Relaxed structures: Fddd BaAu2P4(001) on P-3m1 La2O3(0001)

3 cells of BaAu2P4(001) on 7 of La2O3(0001), with [100] along [1-100]; the film is strained by +4.3% and +2.9% in the plane and −3.6% along its normal. The learned potential PET-MAD placed the film on the substrate, for up to three pairs of terminations. DFT then relaxed up to 6 Å on each side of the interface, with the rest of the substrate held and the rest of the film rigid, and the same atoms of each slab alone.

The interface (30 Au, 15 Ba, 42 La, 63 O and 60 P atoms), relaxed in r2SCAN+rVV10:
210
Lattice="0 6.7967 0 -13.7343 -3.3984 0 0 0 56" pbc="T T F"
O -9.812 -1.136 6.672
O -5.888 -1.136 6.672
O -11.774 2.262 6.672
O -7.85 2.262 6.672
O -3.925 2.262 6.672
O -0.001 2.262 6.672
O -1.963 5.66 6.672
La -11.775 -2.271 7.3
La -9.813 1.127 7.3
La -5.889 1.127 7.3
La -1.965 1.127 7.3
La -7.851 4.525 7.3
La -3.927 4.525 7.3
La -0.003 4.525 7.3
O -13.732 -3.392 8.835
O -11.77 0.007 8.835
O -7.846 0.007 8.835
O -3.922 0.007 8.835
O -9.808 3.405 8.835
O -5.883 3.405 8.835
O -1.959 3.405 8.835
La -9.813 -1.135 10.329
La -5.889 -1.135 10.329
La -11.775 2.263 10.329
La -7.851 2.263 10.329
La -3.927 2.263 10.329
La -0.003 2.263 10.329
La -1.965 5.662 10.329
O -11.77 -2.265 11.002
O -13.732 1.134 11.002
O -9.808 1.134 11.002
O -5.884 1.134 11.002
O -1.96 1.134 11.002
O -7.846 4.532 11.002
O -3.922 4.532 11.002
O -9.81 -1.133 12.768
O -5.886 -1.133 12.768
O -11.772 2.266 12.768
O -7.848 2.266 12.768
O -3.924 2.266 12.768
O 0 2.266 12.768
O -1.962 5.664 12.768
La -11.772 -2.266 13.426
La -9.81 1.133 13.426
La -5.886 1.133 13.426
La -1.962 1.133 13.426
La -7.848 4.531 13.426
La -3.924 4.531 13.426
La 0 4.531 13.426
O -11.772 0 14.917
O -7.848 0 14.917
O -3.924 0 14.917
O 0 0 14.917
O -9.81 3.398 14.917
O -5.886 3.398 14.917
O -1.962 3.398 14.917
La -9.81 -1.133 16.408
La -5.886 -1.133 16.408
La -11.772 2.266 16.408
La -7.848 2.266 16.408
La -3.924 2.266 16.408
La 0 2.266 16.408
La -1.962 5.664 16.408
O -11.772 -2.266 17.066
O -9.81 1.133 17.066
O -5.886 1.133 17.066
O -1.962 1.133 17.066
O -7.848 4.531 17.066
O -3.924 4.531 17.066
O 0 4.531 17.066
O -5.874 -1.155 18.778
O -0.076 2.24 18.85
O -1.976 5.724 18.847
O -9.823 -1.094 18.944
O -11.765 2.193 18.891
O -3.814 2.231 18.899
O -7.875 2.369 19.011
La -11.834 -2.294 19.515
La -9.771 1.144 19.538
La -5.845 1.119 19.491
La -3.94 4.519 19.509
La -0.068 4.513 19.522
La -1.929 1.109 19.583
La -7.796 4.682 19.619
O -7.43 0.113 20.85
O -5.642 3.325 21.037
O -13.599 3.188 21.053
O -2.017 3.815 21.115
O -4.139 -0.301 21.185
O -10.315 3.623 21.182
O -12.264 -0.251 21.25
O -9.795 0.941 22.057
La -7.817 2.23 22.279
O -7.891 4.571 22.282
O -1.997 1.199 22.354
La -11.816 2.178 22.369
La -2.157 5.676 22.519
La -4.042 2.328 22.551
La -10.015 -1.3 22.652
La -5.92 -1.046 22.654
La -0.008 2.195 22.747
O -6.046 1.225 23.18
O -3.874 4.439 23.618
O -12.043 -2.589 23.66
O -0.189 4.627 23.673
P -11.275 0.418 25.006
Au -9.821 2.358 24.984
P -13.371 1.057 25.222
P -4.092 1.134 25.425
P -8.751 4.416 25.415
Au -5.67 -0.461 26.087
Au -0.766 2.552 26.085
Ba -3.51 4.138 26.143
Ba -12.139 -2.827 26.209
P -2.206 0.646 26.394
P -6.843 4.279 26.355
Ba -8.636 0.334 26.999
P -4.543 -0.362 28.608
P -13.639 -0.319 28.601
P -2.431 0.233 28.628
P -11.561 0.361 28.61
P -9.184 3.077 28.607
P -7.06 3.653 28.612
Au -5.737 1.691 28.735
Au -1.122 5.084 28.791
Au -10.389 -1.701 28.874
Au -8.039 0.006 30.373
Au -12.617 3.404 30.373
Au -3.461 3.404 30.373
P -11.373 1.363 30.563
P -2.217 1.363 30.563
P -9.277 2.054 30.564
P -0.12 2.054 30.564
P -6.795 4.761 30.563
P -4.698 5.453 30.564
Ba -10.32 -1.699 32.213
Ba -5.742 1.7 32.213
Ba -1.164 5.098 32.213
P -6.795 -1.355 33.858
P -9.263 1.371 33.861
P -0.106 1.371 33.861
P -11.373 2.044 33.858
P -2.216 2.044 33.858
P -4.684 4.77 33.861
Au -12.61 0.009 34.059
Au -3.454 0.009 34.059
Au -8.032 3.407 34.059
Au -10.323 -1.693 35.631
Au -5.745 1.705 35.631
Au -1.167 5.104 35.631
P -13.662 -3.056 35.825
P -6.977 -0.331 35.825
P -9.084 0.342 35.825
P -11.555 3.067 35.825
P -2.398 3.067 35.825
P -4.506 3.741 35.825
Ba -12.611 -0.003 37.481
Ba -3.455 -0.003 37.481
Ba -8.033 3.395 37.481
P -9.083 -0.339 39.127
P -6.985 0.353 39.13
P -13.662 3.059 39.127
P -4.505 3.059 39.127
P -11.563 3.751 39.13
P -2.407 3.751 39.13
Au -10.326 1.704 39.315
Au -1.17 1.704 39.315
Au -5.748 5.102 39.315
Au -12.617 0.006 40.911
Au -3.461 0.006 40.911
Au -8.039 3.404 40.911
P -11.373 -2.035 41.101
P -9.277 -1.344 41.102
P -6.795 1.363 41.101
P -4.698 2.054 41.102
P -2.217 4.761 41.101
P -0.12 5.453 41.102
Ba -10.32 1.7 42.751
Ba -1.164 1.7 42.751
Ba -5.742 5.098 42.751
P -9.263 -2.027 44.4
P -11.373 -1.355 44.396
P -4.684 1.371 44.4
P -6.795 2.044 44.396
P -0.106 4.77 44.4
P -2.216 5.442 44.396
Au -8.032 0.009 44.597
Au -12.61 3.407 44.597
Au -3.454 3.407 44.597
Au -10.345 1.677 46.13
Au -1.189 1.677 46.13
Au -5.767 5.075 46.13
P -4.6 0.29 46.294
P -9.178 3.688 46.294
P -0.022 3.688 46.294
P -11.642 -0.263 46.35
P -2.485 -0.263 46.35
P -7.064 3.136 46.35
Ba -8.36 -0.475 48.029
Ba -12.938 2.924 48.029
Ba -3.782 2.924 48.029
P -11.69 -0.657 48.774
P -7.112 2.742 48.774
P -2.534 6.14 48.774
Au -5.776 0.802 49.257
Au -10.354 4.2 49.257
Au -1.198 4.2 49.257
P -13.637 -1.135 49.431
P -9.059 2.263 49.431
P -4.481 5.662 49.431

The strained slab of Fddd BaAu2P4(001) alone (30 Au, 15 Ba and 60 P atoms), relaxed in r2SCAN+rVV10:
105
Lattice="0 6.7967 0 -13.7343 -3.3984 0 0 0 38.4" pbc="T T F"
P -13.645 1.122 6.995
Au -10.39 2.779 7.245
P -11.651 0.761 7.364
P -4.258 1.094 7.377
Au -1.02 2.537 7.624
P -9.102 -2.09 7.672
Au -5.704 -0.675 7.91
P -2.385 0.613 8.239
P -7.112 4.229 8.341
Ba -8.508 0.728 8.741
Ba -3.691 3.824 8.841
Ba -12.861 -3.18 9.03
P -13.657 -0.262 10.609
P -4.573 -0.272 10.633
P -2.457 0.337 10.648
P -11.579 0.478 10.604
P -7.09 3.745 10.642
P -9.214 3.184 10.664
Au -10.325 -1.532 10.777
Au -5.791 1.763 10.797
Au -1.208 5.115 10.84
Au -8.064 0.096 12.409
Au -12.642 3.495 12.409
Au -3.486 3.495 12.409
P -11.398 1.454 12.599
P -2.242 1.454 12.599
P -9.301 2.145 12.6
P -0.145 2.145 12.6
P -6.82 4.852 12.599
P -4.723 5.544 12.6
Ba -10.345 -1.608 14.249
Ba -5.767 1.79 14.249
Ba -1.189 5.189 14.249
P -6.819 -1.264 15.894
P -9.287 1.462 15.898
P -0.131 1.462 15.898
P -11.397 2.135 15.894
P -2.241 2.135 15.894
P -4.709 4.86 15.898
Au -12.635 0.1 16.096
Au -3.479 0.1 16.096
Au -8.057 3.498 16.096
Au -10.348 -1.603 17.668
Au -5.769 1.796 17.668
Au -1.191 5.194 17.668
P -13.687 -2.965 17.861
P -7.001 -0.241 17.861
P -9.109 0.433 17.861
P -11.579 3.158 17.861
P -2.423 3.158 17.861
P -4.53 3.831 17.861
Ba -12.636 0.087 19.517
Ba -3.479 0.088 19.517
Ba -8.057 3.486 19.517
P -9.108 -0.248 21.164
P -7.01 0.443 21.167
P -13.686 3.15 21.164
P -4.53 3.15 21.164
P -11.588 3.842 21.167
P -2.431 3.842 21.167
Au -10.351 1.795 21.351
Au -1.194 1.795 21.351
Au -5.773 5.193 21.351
Au -12.642 0.096 22.947
Au -3.486 0.096 22.947
Au -8.064 3.495 22.947
P -11.398 -1.945 23.137
P -9.301 -1.253 23.138
P -6.82 1.454 23.137
P -4.723 2.145 23.138
P -2.242 4.852 23.137
P -0.145 5.544 23.138
Ba -10.345 1.79 24.787
Ba -1.189 1.79 24.787
Ba -5.767 5.189 24.787
P -9.287 -1.936 26.436
P -11.397 -1.264 26.432
P -4.709 1.462 26.436
P -6.819 2.135 26.432
P -0.131 4.86 26.436
P -2.241 5.533 26.432
Au -8.057 0.1 26.634
Au -12.635 3.498 26.634
Au -3.479 3.498 26.634
Au -10.37 1.767 28.166
Au -1.214 1.767 28.166
Au -5.792 5.166 28.166
P -4.625 0.381 28.331
P -9.203 3.779 28.331
P -0.046 3.779 28.331
P -11.666 -0.172 28.387
P -2.51 -0.172 28.387
P -7.088 3.226 28.387
Ba -8.385 -0.384 30.065
Ba -12.963 3.015 30.065
Ba -3.807 3.014 30.065
P -11.715 -0.566 30.81
P -2.559 -0.566 30.81
P -7.137 2.832 30.81
Au -10.379 -2.506 31.294
Au -5.801 0.893 31.294
Au -1.223 4.291 31.294
P -13.662 -1.044 31.468
P -4.506 -1.044 31.468
P -9.084 2.354 31.468
